Relaxed crystal structures

FeAl6Ge2 (P-62m), relaxed in r2SCAN:
{"group": "P-62m", "cell": {"a": 6.725, "c": 3.629}, "sites": [["Fe", "1a", 0, 0, 0], ["Al", "3f", 0.3671, 0, 0], ["Al", "3g", 0.7527, 0, 0.5], ["Ge", "2d", "1/3", "2/3", 0.5]]}

Fe3Al2 (Fdd2), relaxed in r2SCAN:
{"group": "Fdd2", "cell": {"a": 8.737, "b": 12.414, "c": 4.671}, "sites": [["Fe", "8a", 0, 0, 0], ["Fe", "16b", 0.0333, 0.0983, 0.4624], ["Al", "16b", 0.0264, 0.1985, 0.9391]]}
